Relaxed point defects in Sr3MoO6 (R-3)

Each is one defect in a periodic cell, named by the atoms that it adds and removes. Nearby atoms may have rearranged, and its site needn't be the most stable one. Unless it was free, the lattice is the bulk crystal's, which may come from another functional.

Na in place of one Sr atom (Mo6NaO36Sr17, atomic moments summing to 0.9 μB), loosely relaxed in r2SCAN:
60
Lattice="4.909 -8.5026 0 -4.909 -8.5026 0 0 0 -11.4488" pbc="T T T"
Mo -4.854 -8.467 -11.433
O -0.909 -12.478 -10.723
O 1.732 -11.503 -10.604
O -0.507 -9.762 -10.586
O -3.85 -7.279 -10.373
O 0.696 -1.489 -10.399
O 3.465 -8.276 -10.337
Sr 1.055 -7.936 -9.882
Sr -2.37 -5.325 -9.945
Sr 1.674 -3.763 -9.876
Mo 0.099 -11.319 -9.59
Na -0.738 -14.588 -9.514
Sr 3.498 -10.446 -9.102
Sr -2.378 -8.841 -9.123
O -0.904 -6.926 -8.767
O -0.466 -4.212 -8.749
O 0.654 -12.84 -8.604
O -1.504 -11.077 -8.472
O 1.113 -10.055 -8.472
O 1.807 -5.92 -8.498
O 2.981 -6.233 -7.615
Mo -0.055 -5.659 -7.509
O -3.437 -8.803 -6.758
O 3.948 -9.83 -6.689
O -1.722 -5.474 -6.485
Sr 0.756 -13.562 -6.352
O 0.483 -7.143 -6.397
O 0.863 -4.374 -6.339
Sr -2.395 -11.104 -6.236
Sr 1.485 -9.385 -6.187
Mo 0.059 -0.313 -5.495
Sr -1.581 -7.622 -5.262
Sr 2.325 -5.979 -5.215
Sr -1.038 -3.536 -5.13
O 1.474 -11.593 -5.047
O -0.644 -9.91 -4.962
O -1.004 -12.612 -4.91
O -4.118 -7.18 -4.862
O 3.319 -8.262 -4.744
O 0.662 -1.609 -4.437
Mo -0.014 -11.349 -3.823
O -0.976 -6.963 -2.965
O 1.603 -5.9 -2.897
O -0.573 -4.167 -2.858
O 1.001 -10.107 -2.761
O 0.622 -12.788 -2.707
O -1.526 -11.136 -2.667
Sr -3.376 -6.562 -2.389
Sr 2.487 -8.168 -2.324
Sr 0.967 -2.398 -2.071
Mo 0.006 -5.721 -1.819
Sr -1.491 -13.316 -1.481
Sr 2.456 -11.678 -1.444
Sr -0.901 -9.061 -1.437
O -0.545 -15.543 -1.17
O -3.32 -8.702 -1.204
O 3.958 -9.729 -1.139
O 0.632 -7.22 -0.798
O -1.625 -5.497 -0.832
O 1.015 -4.498 -0.699

Na in place of one Sr atom (Mo6NaO36Sr17, charge +2, atomic moments summing to 0.8 μB), loosely relaxed in r2SCAN:
60
Lattice="4.909 -8.5026 0 -4.909 -8.5026 0 0 0 -11.4488" pbc="T T T"
Mo -4.844 -8.472 -11.434
O -0.904 -12.482 -10.728
O 1.74 -11.52 -10.591
O -0.516 -9.775 -10.579
O -3.795 -7.299 -10.374
O 0.713 -1.495 -10.376
O 3.5 -8.264 -10.273
Sr 1.08 -8.013 -9.979
Sr -2.395 -5.325 -10.015
Sr 1.682 -3.705 -9.941
Na -0.659 -14.578 -9.662
Mo 0.1 -11.338 -9.576
Sr 3.514 -10.45 -9.109
Sr -2.365 -8.849 -9.116
O -0.787 -6.865 -8.745
O -0.425 -4.298 -8.728
O 0.646 -12.88 -8.595
O -1.509 -11.104 -8.466
O 1.117 -10.062 -8.478
O 1.921 -5.923 -8.515
O 2.979 -6.197 -7.724
Mo -0.219 -5.649 -7.427
O 3.968 -9.8 -6.696
O -3.414 -8.757 -6.748
O -1.733 -5.468 -6.454
O 0.5 -7.084 -6.438
O 0.831 -4.44 -6.413
Sr 0.722 -13.542 -6.316
Sr -2.404 -11.083 -6.241
Sr 1.476 -9.408 -6.195
Mo 0.075 -0.273 -5.503
Sr -1.57 -7.692 -5.177
O 1.484 -11.604 -5.065
Sr 2.297 -5.949 -5.118
Sr -1.042 -3.446 -5.076
O -1.031 -12.614 -4.95
O -0.637 -9.918 -5.003
O 3.323 -8.19 -4.798
O -4.084 -7.166 -4.845
O 0.651 -1.584 -4.442
Mo -0.02 -11.348 -3.819
O -0.981 -6.965 -2.964
O 1.605 -5.9 -2.886
O -0.57 -4.171 -2.873
O 0.993 -10.107 -2.793
O 0.606 -12.784 -2.738
O -1.534 -11.131 -2.706
Sr -3.385 -6.56 -2.382
Sr 2.493 -8.166 -2.33
Sr 0.956 -2.399 -2.075
Mo -0.005 -5.722 -1.811
Sr -1.498 -13.314 -1.485
Sr 2.444 -11.674 -1.447
Sr -0.915 -9.069 -1.437
O -3.338 -8.711 -1.209
O -0.553 -15.54 -1.13
O 3.948 -9.724 -1.106
O 0.623 -7.234 -0.814
O -1.634 -5.494 -0.85
O 1.002 -4.504 -0.701

Na in place of one Sr atom (Mo16NaO96Sr47, charge -1), loosely relaxed in r2SCAN:
160
Lattice="9.818 5.6684 7.6325 -9.818 5.6684 7.6325 0 -11.3368 7.6325" pbc="T T T"
Mo 0.003 -5.666 3.823
Mo -4.888 2.835 3.826
O -0.613 1.45 4.649
O -0.989 -1.31 4.672
O 1.619 -0.221 4.661
O 0.97 -4.435 4.946
O 3.336 3.057 4.938
O -4.333 1.371 4.971
Sr 0.885 3.358 5.224
Sr 2.456 -2.484 5.295
Sr -3.38 -0.889 5.294
Mo -0.006 0.007 5.708
Sr -2.451 2.47 6.143
Sr -0.912 -3.378 6.193
Sr 3.369 0.894 6.17
O -3.358 -3.055 6.513
O 4.325 -1.374 6.513
O -0.967 4.425 6.512
O 0.631 -1.5 6.793
O -1.61 0.206 6.801
O 0.985 1.292 6.79
Mo -4.905 -2.843 7.645
Mo 4.91 -2.828 7.641
Mo 0.004 5.661 7.63
Mo -0.024 -11.285 7.673
O -0.97 -6.843 8.41
O 1.627 -5.861 8.483
O -0.622 -4.121 8.5
O -5.898 1.551 8.481
O 3.924 1.56 8.479
O -3.307 2.619 8.472
O 6.516 2.618 8.484
O -5.523 4.334 8.485
O 4.306 4.346 8.488
O 0.95 -10.095 8.761
O -4.315 -4.3 8.761
O 3.366 -2.605 8.768
O -3.944 -1.601 8.767
O 5.88 -1.593 8.768
O -9.235 4.216 8.761
O 0.589 4.221 8.774
O -1.554 5.887 8.76
O 8.268 5.899 8.762
Sr 2.389 -8.15 9.121
Sr -3.327 -6.594 9.135
Sr 0.923 -2.293 9.105
Sr -2.448 0.35 9.101
Sr 7.373 0.352 9.108
Sr -8.293 1.957 9.101
Sr 1.526 1.951 9.094
Sr -3.991 6.213 9.107
Sr 5.876 6.243 9.127
Mo -0.011 -5.678 9.545
Mo -4.909 2.836 9.544
Mo 4.915 2.844 9.549
Na -0.908 -9.108 10.03
Sr 3.375 -4.777 9.985
Sr -2.451 -3.181 9.986
Sr -5.831 -0.539 9.989
Sr 3.989 -0.53 9.991
Sr -1.531 3.724 9.984
Sr 8.307 3.74 9.988
Sr -7.392 5.326 9.978
Sr 2.461 5.326 9.99
O 4.309 -7.052 10.319
O -0.966 -1.222 10.336
O -8.265 -0.216 10.32
O 1.556 -0.207 10.336
O -0.585 1.462 10.329
O 9.234 1.456 10.326
O -5.887 7.271 10.32
O 3.953 7.268 10.328
O -3.342 -8.717 10.385
O 0.58 -7.147 10.589
O -1.613 -5.432 10.619
O 1.002 -4.365 10.613
O -4.292 1.336 10.612
O 5.526 1.34 10.62
O -6.512 3.052 10.613
O 3.305 3.054 10.614
O -3.917 4.119 10.613
O 5.904 4.118 10.617
Mo 4.891 -8.501 11.446
Mo 0 0.007 11.457
O -5.893 -4.11 12.294
O 3.92 -4.121 12.304
O -3.305 -3.043 12.304
O 6.507 -3.05 12.293
O -5.528 -1.329 12.301
O 4.291 -1.334 12.301
O -0.992 4.389 12.294
O 1.602 5.45 12.294
O -0.618 7.168 12.295
O -3.954 -7.263 12.613
O 5.856 -7.266 12.578
O -9.226 -1.454 12.576
O 0.587 -1.448 12.585
O -1.552 0.227 12.589
O 8.266 0.217 12.576
O 0.964 1.242 12.591
O -4.335 7.053 12.579
O 3.352 8.722 12.586
Sr -2.454 -5.321 12.924
Sr 7.368 -5.33 12.92
Sr -8.29 -3.73 12.923
Sr 1.519 -3.727 12.912
Sr -3.984 0.545 12.921
Sr 5.834 0.534 12.933
Sr 2.462 3.182 12.924
Sr -3.384 4.789 12.92
Sr 0.913 9.07 12.948
Mo -4.913 -2.831 13.37
Mo 4.909 -2.838 13.37
Mo -0.002 5.673 13.361
Sr -5.853 -6.209 13.812
Sr 3.978 -6.211 13.812
Sr 8.296 -1.958 13.802
Sr -1.527 -1.944 13.803
Sr -7.373 -0.344 13.815
Sr 2.449 -0.347 13.806
Sr -0.926 2.303 13.806
Sr 3.378 6.561 13.802
Sr -2.462 8.169 13.802
O -8.27 -5.872 14.147
O 1.542 -5.905 14.129
O -0.59 -4.216 14.144
O 9.226 -4.212 14.106
O -5.871 1.604 14.147
O 3.941 1.597 14.144
O -3.356 2.624 14.142
O 4.322 4.283 14.15
O -0.983 10.111 14.149
O -4.296 -4.327 14.434
O 5.524 -4.333 14.436
O -6.512 -2.614 14.438
O 3.299 -2.618 14.43
O 5.899 -1.561 14.438
O -3.918 -1.542 14.43
O 0.614 4.172 14.429
O -1.609 5.888 14.428
O 0.984 6.949 14.43
O -0.992 -1.285 16.112
O 1.606 -0.22 16.113
O -0.615 1.498 16.111
O 0.971 -4.435 16.389
O -4.317 1.384 16.397
O 3.36 3.045 16.408
Sr 2.471 -2.486 16.748
Sr -3.389 -0.891 16.738
Sr 0.925 3.373 16.737
Mo 0.001 -0.002 17.18
Sr -0.925 -3.376 17.619
Sr 3.395 0.879 17.62
Sr -2.458 2.49 17.62
O -3.363 -3.052 17.959
O 4.338 -1.378 17.962
O -0.963 4.433 17.956
O 0.612 -1.499 18.245
O -1.607 0.216 18.24
O 0.992 1.28 18.242

Sb in place of one Mo atom (Mo5O36SbSr18, charge -1), relaxed in r2SCAN:
60
Lattice="4.909 -8.5026 0 -4.909 -8.5026 0 0 0 -11.4488" pbc="T T T"
Mo -4.906 -8.501 -11.446
O -0.987 -12.619 -10.612
O 1.607 -11.551 -10.614
O -0.615 -9.838 -10.611
O 3.361 -8.284 -10.319
O -3.943 -7.267 -10.32
O 0.59 -1.453 -10.32
Sr 0.928 -7.966 -9.981
Sr -2.454 -5.319 -9.978
Sr 1.535 -3.718 -9.98
Mo 0.001 -11.336 -9.541
Sr -0.923 -14.717 -9.078
Sr 3.392 -10.446 -9.079
Sr -2.464 -8.843 -9.082
O -0.96 -6.9 -8.787
O 1.551 -5.885 -8.787
O -0.584 -4.219 -8.79
O 0.627 -12.828 -8.479
O -1.599 -11.128 -8.476
O 0.983 -10.051 -8.48
Mo 0.002 -5.668 -7.643
O -0.659 -15.446 -6.812
O 3.897 -9.851 -6.814
O -3.228 -8.707 -6.816
O 0.578 -7.124 -6.526
O -1.545 -5.44 -6.526
O 0.975 -4.442 -6.529
Sr 0.921 -13.642 -6.159
Sr -2.454 -10.979 -6.153
Sr 1.542 -9.39 -6.158
Sb -4.905 -8.5 -5.722
Sr -1.538 -7.615 -5.282
Sr 2.46 -6.024 -5.288
Sr -0.916 -3.364 -5.283
O -0.968 -12.561 -4.912
O 1.55 -11.565 -4.915
O -0.573 -9.88 -4.914
O 3.235 -8.298 -4.626
O -3.891 -7.152 -4.625
O 0.663 -1.556 -4.629
Mo 0.002 -11.335 -3.797
O -0.978 -6.95 -2.964
O 1.604 -5.875 -2.965
O -0.621 -4.174 -2.961
O 0.589 -12.786 -2.652
O -1.546 -11.116 -2.654
O 0.965 -10.103 -2.654
Sr 2.467 -8.161 -2.358
Sr -3.386 -6.557 -2.36
Sr 0.929 -2.286 -2.362
Mo 0.002 -5.667 -1.901
Sr -1.529 -13.285 -1.462
Sr 2.456 -11.685 -1.464
Sr -0.921 -9.034 -1.462
O -0.586 -15.551 -1.123
O 3.947 -9.738 -1.121
O -3.355 -8.719 -1.123
O 0.62 -7.166 -0.831
O -1.6 -5.451 -0.827
O 0.992 -4.387 -0.828

Sb in place of one Mo atom (Mo5O36SbSr18, charge +1), loosely relaxed in r2SCAN:
60
Lattice="4.909 -8.5026 0 -4.909 -8.5026 0 0 0 -11.4488" pbc="T T T"
O -1.003 -12.571 -10.661
O 1.603 -11.554 -10.591
O -0.62 -9.815 -10.562
O 3.337 -8.294 -10.418
O -3.924 -7.282 -10.346
O 0.595 -1.442 -10.311
Sr 1.516 -3.697 -9.976
Sr 0.917 -7.968 -9.924
Sr -2.451 -5.321 -9.928
Mo -0.026 -11.33 -9.544
Sr -0.96 -14.689 -9.303
Sr 3.348 -10.422 -9.21
Sr -2.493 -8.829 -9.029
O 1.543 -5.855 -8.752
O -0.958 -6.885 -8.735
O -0.59 -4.16 -8.693
O 0.545 -12.89 -8.51
O -1.612 -11.126 -8.474
O 1.009 -10.105 -8.442
Mo 0.011 -5.655 -7.622
O 3.866 -8.804 -7.24
O 4.086 -7.283 -7.029
O -3.227 -8.722 -6.687
O 0.598 -7.116 -6.486
O -1.567 -5.476 -6.499
O 0.952 -4.458 -6.436
Sr 0.939 -13.57 -6.229
Sr -2.403 -11.048 -6.16
Sr 1.505 -9.375 -6.162
Sb -4.779 -8.504 -5.516
Sr -1.467 -7.598 -5.232
Sr 2.426 -6.024 -5.213
Sr -0.953 -3.598 -5.102
O -0.928 -12.614 -4.952
O 1.571 -11.56 -5.004
O -0.563 -9.896 -4.948
O 0.535 -1.708 -4.709
O 3.315 -8.33 -4.626
O -3.912 -7.038 -4.623
Mo 0.024 -11.347 -3.815
O -0.974 -6.968 -2.914
O 1.594 -5.909 -2.946
O -0.637 -4.204 -2.872
O 0.623 -12.779 -2.694
O -1.538 -11.133 -2.724
O 0.984 -10.118 -2.703
Sr 2.477 -8.179 -2.307
Sr -3.34 -6.525 -2.291
Sr 0.935 -2.351 -2.335
Mo 0.014 -5.715 -1.812
Sr -1.508 -13.295 -1.507
Sr 2.451 -11.693 -1.434
Sr -0.914 -9.08 -1.446
O -3.351 -8.75 -1.174
O -0.555 -15.549 -1.135
O 3.975 -9.773 -1.136
O 0.63 -7.205 -0.789
O -1.576 -5.475 -0.756
O 1.028 -4.419 -0.807
Mo -4.875 -8.519 -0.032

Sb in place of one Mo atom (Mo5O36SbSr18, atomic moments summing to 0.9 μB), relaxed in r2SCAN:
60
Lattice="4.909 -8.5026 0 -4.909 -8.5026 0 0 0 -11.4488" pbc="T T T"
Mo -4.906 -8.502 -11.445
O -0.988 -12.616 -10.613
O 1.607 -11.552 -10.612
O -0.615 -9.842 -10.613
O 3.36 -8.286 -10.319
O -3.942 -7.267 -10.318
O 0.59 -1.454 -10.32
Sr 0.931 -7.97 -9.98
Sr -2.452 -5.321 -9.981
Sr 1.529 -3.72 -9.981
Mo 0.005 -11.341 -9.549
Sr -0.928 -14.711 -9.108
Sr 3.392 -10.449 -9.091
Sr -2.452 -8.848 -9.123
O -0.963 -6.905 -8.774
O 1.551 -5.89 -8.77
O -0.585 -4.221 -8.776
O 0.62 -12.834 -8.48
O -1.598 -11.124 -8.479
O 0.986 -10.059 -8.485
Mo -0.002 -5.671 -7.645
O -0.667 -15.463 -6.805
O 3.899 -9.838 -6.8
O -3.238 -8.717 -6.81
O 0.58 -7.119 -6.513
O -1.547 -5.446 -6.515
O 0.968 -4.437 -6.519
Sr 0.926 -13.619 -6.165
Sr -2.42 -11.015 -6.175
Sr 1.512 -9.4 -6.19
Sb -4.905 -8.502 -5.721
Sr -1.506 -7.604 -5.252
Sr 2.425 -5.989 -5.268
Sr -0.923 -3.384 -5.276
O -0.964 -12.567 -4.922
O 1.551 -11.558 -4.926
O -0.575 -9.885 -4.928
O 3.245 -8.286 -4.632
O -3.892 -7.165 -4.641
O 0.672 -1.541 -4.636
Mo 0.006 -11.332 -3.796
O -0.98 -6.944 -2.958
O 1.604 -5.88 -2.963
O -0.614 -4.17 -2.962
O 0.59 -12.782 -2.664
O -1.547 -11.114 -2.67
O 0.968 -10.099 -2.667
Sr 2.457 -8.155 -2.319
Sr -3.387 -6.554 -2.349
Sr 0.932 -2.292 -2.332
Mo 0 -5.662 -1.893
Sr -1.524 -13.284 -1.46
Sr 2.458 -11.682 -1.46
Sr -0.926 -9.032 -1.461
O -0.584 -15.549 -1.121
O 3.947 -9.736 -1.123
O -3.355 -8.717 -1.122
O 0.62 -7.161 -0.828
O -1.601 -5.452 -0.829
O 0.993 -4.388 -0.829

Ta in place of one Mo atom (Mo5O36Sr18Ta, atomic moments summing to 0.8 μB), relaxed in r2SCAN:
60
Lattice="4.909 -8.5026 0 -4.909 -8.5026 0 0 0 -11.4488" pbc="T T T"
Mo -0.002 -16.998 -11.447
O -0.99 -12.611 -10.614
O 1.605 -11.546 -10.612
O -0.619 -9.837 -10.615
O 3.357 -8.278 -10.32
O -3.946 -7.261 -10.32
O 0.585 -1.448 -10.322
Sr 0.928 -7.966 -9.987
Sr -2.456 -5.315 -9.985
Sr 1.527 -3.712 -9.986
Mo 0.002 -11.335 -9.547
Sr -0.93 -14.699 -9.112
Sr 3.385 -10.444 -9.094
Sr -2.452 -8.843 -9.126
O -0.966 -6.897 -8.781
O 1.549 -5.885 -8.777
O -0.586 -4.215 -8.782
O 0.621 -12.826 -8.481
O -1.603 -11.122 -8.479
O 0.978 -10.05 -8.485
Mo -0.005 -5.666 -7.652
O -0.657 -15.439 -6.8
O 3.871 -9.835 -6.793
O -3.236 -8.73 -6.81
O 0.581 -7.113 -6.522
O -1.552 -5.441 -6.526
O 0.964 -4.427 -6.528
Sr 0.924 -13.609 -6.16
Sr -2.422 -11.006 -6.17
Sr 1.507 -9.395 -6.183
Ta -4.905 -8.5 -5.726
Sr -1.509 -7.596 -5.266
Sr 2.417 -5.983 -5.276
Sr -0.925 -3.383 -5.283
O -0.967 -12.564 -4.921
O 1.55 -11.55 -4.922
O -0.583 -9.878 -4.926
O -3.872 -7.16 -4.653
O 3.232 -8.259 -4.642
O 0.65 -1.553 -4.641
Mo 0.002 -11.327 -3.796
O -0.98 -6.943 -2.962
O 1.601 -5.87 -2.966
O -0.624 -4.167 -2.963
O 0.584 -12.776 -2.665
O -1.55 -11.106 -2.671
O 0.965 -10.094 -2.669
Sr -3.387 -6.546 -2.354
Sr 2.45 -8.148 -2.322
Sr 0.928 -2.294 -2.331
Mo -0.005 -5.658 -1.9
Sr -1.529 -13.277 -1.462
Sr 2.453 -11.676 -1.46
Sr -0.93 -9.027 -1.46
O -0.587 -15.542 -1.124
O 3.943 -9.729 -1.127
O -3.359 -8.712 -1.126
O 0.619 -7.157 -0.834
O -1.605 -5.448 -0.832
O 0.988 -4.384 -0.831

Ta in place of one Mo atom (Mo15O96Sr48Ta, charge -1), relaxed in r2SCAN:
160
Lattice="9.818 5.6684 7.6325 -9.818 5.6684 7.6325 0 -11.3368 7.6325" pbc="T T T"
O -1.036 -1.348 4.638
O 1.684 -0.222 4.638
O -0.65 1.573 4.641
O 0.972 -4.45 4.923
O -4.34 1.383 4.924
O 3.368 3.066 4.925
Sr 2.449 -2.472 5.294
Sr -3.367 -0.885 5.295
Sr 0.916 3.359 5.297
Ta 0 0 5.725
Sr -0.917 -3.358 6.151
Sr 3.367 0.885 6.152
Sr -2.45 2.472 6.153
O -3.368 -3.067 6.523
O 4.339 -1.383 6.522
O -0.972 4.45 6.525
O 0.649 -1.571 6.809
O -1.686 0.221 6.809
O 1.036 1.346 6.81
Mo -4.913 -2.837 7.638
Mo 4.913 -2.836 7.638
Mo 0 5.673 7.639
O -0.991 -6.95 8.471
O 1.608 -5.88 8.467
O -0.624 -4.178 8.482
O -5.896 1.548 8.467
O 3.929 1.549 8.483
O -3.306 2.629 8.483
O 6.513 2.616 8.469
O -5.522 4.333 8.47
O 4.288 4.332 8.467
O 0.964 -10.1 8.745
O -9.228 4.214 8.744
O 8.264 5.885 8.745
O -4.328 -4.294 8.77
O 3.372 -2.619 8.774
O -3.954 -1.611 8.774
O 5.883 -1.601 8.77
O 0.582 4.229 8.775
O -1.555 5.895 8.772
Sr 2.456 -8.151 9.1
Sr -3.382 -6.556 9.101
Sr 0.928 -2.29 9.083
Sr -2.448 0.341 9.083
Sr 7.367 0.35 9.1
Sr -8.288 1.948 9.1
Sr 1.519 1.949 9.085
Sr -3.986 6.206 9.101
Sr 5.831 6.202 9.1
Mo 0 -5.669 9.54
Mo -4.909 2.834 9.54
Mo 4.909 2.834 9.54
Sr -0.928 -9.047 9.998
Sr 3.382 -4.782 9.979
Sr -2.456 -3.187 9.98
Sr -5.832 -0.538 9.979
Sr 3.987 -0.534 9.98
Sr -1.531 3.719 9.98
Sr 8.299 3.719 9.996
Sr -7.37 5.327 9.997
Sr 2.451 5.319 9.979
O -3.373 -8.719 10.306
O 4.328 -7.043 10.31
O -0.965 -1.238 10.336
O -8.263 -0.227 10.309
O 1.554 -0.216 10.336
O 9.236 1.438 10.305
O -0.59 1.454 10.336
O -5.864 7.279 10.306
O 3.935 7.269 10.309
O 0.624 -7.159 10.598
O -1.608 -5.458 10.613
O 0.991 -4.388 10.61
O -4.296 1.335 10.61
O 5.53 1.336 10.613
O -6.512 3.039 10.598
O 3.305 3.052 10.61
O -3.922 4.12 10.613
O 5.888 4.119 10.597
Mo 0 0 11.452
O -5.899 -4.116 12.289
O 3.919 -4.115 12.289
O -3.305 -3.05 12.29
O 6.514 -3.05 12.289
O -5.524 -1.337 12.289
O 4.294 -1.336 12.29
O -0.99 4.387 12.29
O 1.604 5.452 12.288
O -0.615 7.167 12.289
O -3.956 -7.261 12.563
O 5.881 -7.262 12.572
O -9.228 -1.463 12.571
O 0.586 -1.453 12.59
O -1.552 0.218 12.59
O 8.264 0.203 12.563
O 0.965 1.234 12.589
O -4.308 7.055 12.563
O 3.347 8.723 12.572
Sr -2.449 -5.325 12.916
Sr 7.368 -5.319 12.916
Sr -8.291 -3.722 12.916
Sr 1.521 -3.718 12.913
Sr -3.981 0.541 12.913
Sr 5.835 0.542 12.916
Sr 2.459 3.178 12.913
Sr -3.387 4.783 12.916
Sr 0.922 9.041 12.917
Mo -4.909 -2.835 13.356
Mo 4.909 -2.834 13.356
Mo 0 5.668 13.356
Sr -5.837 -6.21 13.799
Sr 3.983 -6.211 13.796
Sr 8.297 -1.951 13.8
Sr -1.527 -1.947 13.796
Sr 2.45 -0.35 13.796
Sr -7.37 -0.344 13.796
Sr -0.922 2.296 13.796
Sr 3.387 6.554 13.796
Sr -2.459 8.159 13.799
O -8.266 -5.887 14.123
O 1.553 -5.872 14.15
O -0.59 -4.206 14.142
O 9.231 -4.216 14.123
O -5.863 1.592 14.148
O 3.937 1.593 14.141
O -3.348 2.613 14.141
O 4.308 4.281 14.149
O -0.965 10.102 14.123
O -4.294 -4.332 14.424
O 5.524 -4.332 14.423
O -6.513 -2.619 14.423
O 3.304 -2.619 14.424
O -3.919 -1.553 14.423
O 5.899 -1.554 14.424
O 0.616 4.17 14.423
O -1.604 5.884 14.424
O 0.99 6.949 14.423
O -0.988 -1.282 16.105
O 1.603 -0.214 16.105
O -0.617 1.496 16.105
O 0.965 -4.422 16.402
O -4.312 1.375 16.4
O 3.347 3.046 16.401
Sr 2.457 -2.485 16.73
Sr -3.382 -0.886 16.73
Sr 0.923 3.371 16.729
Mo 0 0 17.173
Sr -0.923 -3.371 17.616
Sr 3.382 0.886 17.615
Sr -2.458 2.485 17.615
O -3.347 -3.047 17.944
O 4.311 -1.376 17.944
O -0.965 4.422 17.943
O 0.616 -1.496 18.241
O -1.604 0.214 18.241
O 0.988 1.281 18.24
Mo -4.905 -2.832 19.074
Mo 4.904 -2.833 19.074
Mo 0 5.663 19.074
Mo 0 0 22.893

Ta in place of one Mo atom (Mo15O96Sr48Ta, charge +1), relaxed in r2SCAN:
160
Lattice="9.818 5.6684 7.6325 -9.818 5.6684 7.6325 0 -11.3368 7.6325" pbc="T T T"
Mo 0 -5.653 3.813
O -1.041 -0.052 4.168
O -0.737 1.389 4.506
O 1.674 -0.234 4.756
O 3.358 3.073 4.947
O 0.933 -4.434 4.99
O -4.338 1.393 4.952
Sr 2.496 -2.526 5.295
Sr -3.424 -0.85 5.29
Sr 0.945 3.429 5.258
Ta 0.135 0.013 5.953
Sr 3.464 0.931 6.189
Sr -2.531 2.506 6.219
Sr -0.963 -3.631 6.354
O -3.343 -3.03 6.469
O 4.327 -1.374 6.524
O -0.951 4.404 6.497
O 0.498 -1.68 6.745
O -1.643 0.189 6.781
O 1.029 1.399 6.87
Mo -4.9 -2.825 7.632
Mo 4.923 -2.831 7.646
Mo -0.003 5.66 7.643
O -0.999 -6.919 8.451
O 1.58 -5.882 8.5
O -5.905 1.558 8.481
O 3.927 1.575 8.499
O -3.316 2.625 8.493
O 6.53 2.646 8.47
O -5.547 4.34 8.495
O 4.303 4.345 8.503
O -0.652 -4.162 8.588
O 8.239 5.893 8.641
O 0.976 -10.114 8.737
O -4.305 -4.278 8.744
O -1.563 5.877 8.746
O 3.352 -2.614 8.762
O -3.942 -1.603 8.769
O 5.881 -1.587 8.766
O -9.23 4.234 8.753
O 0.585 4.227 8.785
Sr 2.468 -8.163 9.092
Sr -3.392 -6.546 9.095
Sr 0.923 -2.337 9.149
Sr -2.462 0.345 9.104
Sr 7.375 0.37 9.108
Sr -8.299 1.97 9.088
Sr -4.002 6.207 9.117
Sr 5.825 6.226 9.111
Sr 1.562 1.995 9.197
Mo -0.005 -5.697 9.602
Mo -4.93 2.842 9.557
Mo 4.922 2.847 9.557
Sr -0.959 -9.038 9.824
Sr 8.266 3.786 9.878
Sr 3.395 -4.776 9.992
Sr -2.483 -3.18 10.03
Sr -5.837 -0.529 9.985
Sr 3.989 -0.543 9.981
Sr -1.537 3.718 9.991
Sr -7.389 5.332 10.037
Sr 2.445 5.344 9.994
O -3.364 -8.706 10.325
O 4.321 -7.043 10.314
O -0.97 -1.24 10.32
O -8.276 -0.184 10.323
O 1.545 -0.226 10.3
O -0.593 1.449 10.317
O -5.882 7.275 10.337
O 3.935 7.281 10.329
O 9.226 1.526 10.374
O 0.584 -7.233 10.601
O -1.608 -5.49 10.646
O -4.307 1.342 10.618
O 5.535 1.343 10.598
O -6.536 3.046 10.618
O 3.34 3.082 10.648
O -3.934 4.116 10.621
O 5.946 4.113 10.629
O 0.997 -4.43 10.655
Mo -4.918 -8.483 11.449
Mo -0.004 -0.004 11.445
O -5.885 -4.11 12.289
O 3.918 -4.119 12.304
O -3.295 -3.049 12.318
O 6.508 -3.049 12.288
O -5.53 -1.336 12.295
O 4.285 -1.334 12.288
O -0.99 4.383 12.295
O 1.608 5.46 12.297
O -0.618 7.159 12.274
O -3.953 -7.262 12.592
O 5.872 -7.254 12.574
O 0.592 -1.454 12.568
O -9.23 -1.435 12.569
O -1.547 0.217 12.576
O 8.235 0.184 12.565
O 0.975 1.241 12.552
O -4.306 7.061 12.566
O 3.353 8.735 12.577
Sr -2.46 -5.324 12.942
Sr 7.37 -5.314 12.922
Sr -8.279 -3.701 12.893
Sr 1.535 -3.719 12.949
Sr -3.984 0.534 12.921
Sr 5.811 0.545 12.892
Sr 2.457 3.197 12.943
Sr -3.378 4.784 12.922
Sr 0.929 9.036 12.883
Mo -4.908 -2.83 13.369
Mo 4.907 -2.825 13.36
Mo -0.005 5.672 13.355
Sr -5.838 -6.197 13.809
Sr 3.995 -6.199 13.819
Sr 8.279 -1.961 13.777
Sr -1.522 -1.946 13.802
Sr -7.362 -0.352 13.819
Sr 2.449 -0.339 13.797
Sr -0.917 2.294 13.796
Sr 3.366 6.575 13.808
Sr -2.45 8.158 13.778
O -8.261 -5.882 14.089
O 1.553 -5.906 14.133
O -0.588 -4.228 14.145
O 9.257 -4.2 14.109
O 3.953 1.612 14.137
O -3.353 2.617 14.145
O 4.329 4.309 14.142
O -0.94 10.093 14.1
O -5.858 1.589 14.158
O -4.302 -4.326 14.442
O 5.525 -4.318 14.432
O -6.519 -2.618 14.428
O 3.305 -2.608 14.429
O -3.921 -1.546 14.429
O 5.897 -1.537 14.417
O 0.614 4.176 14.425
O -1.607 5.894 14.424
O 0.973 6.962 14.422
O -0.989 -1.269 16.101
O 1.609 -0.202 16.103
O -0.617 1.509 16.104
O 0.965 -4.429 16.377
O -4.31 1.398 16.419
O 3.364 3.065 16.379
Sr 2.46 -2.472 16.73
Sr -3.378 -0.871 16.73
Sr 0.925 3.383 16.727
Mo 0.002 0.011 17.17
Sr -0.929 -3.369 17.599
Sr 3.388 0.899 17.608
Sr -2.447 2.504 17.621
O -3.36 -3.039 17.946
O -0.954 4.47 17.933
O 4.32 -1.364 17.958
O 0.616 -1.494 18.224
O -1.597 0.226 18.241
O 0.996 1.297 18.23
Mo -4.903 -2.817 19.074
Mo 0.026 -0.001 22.845
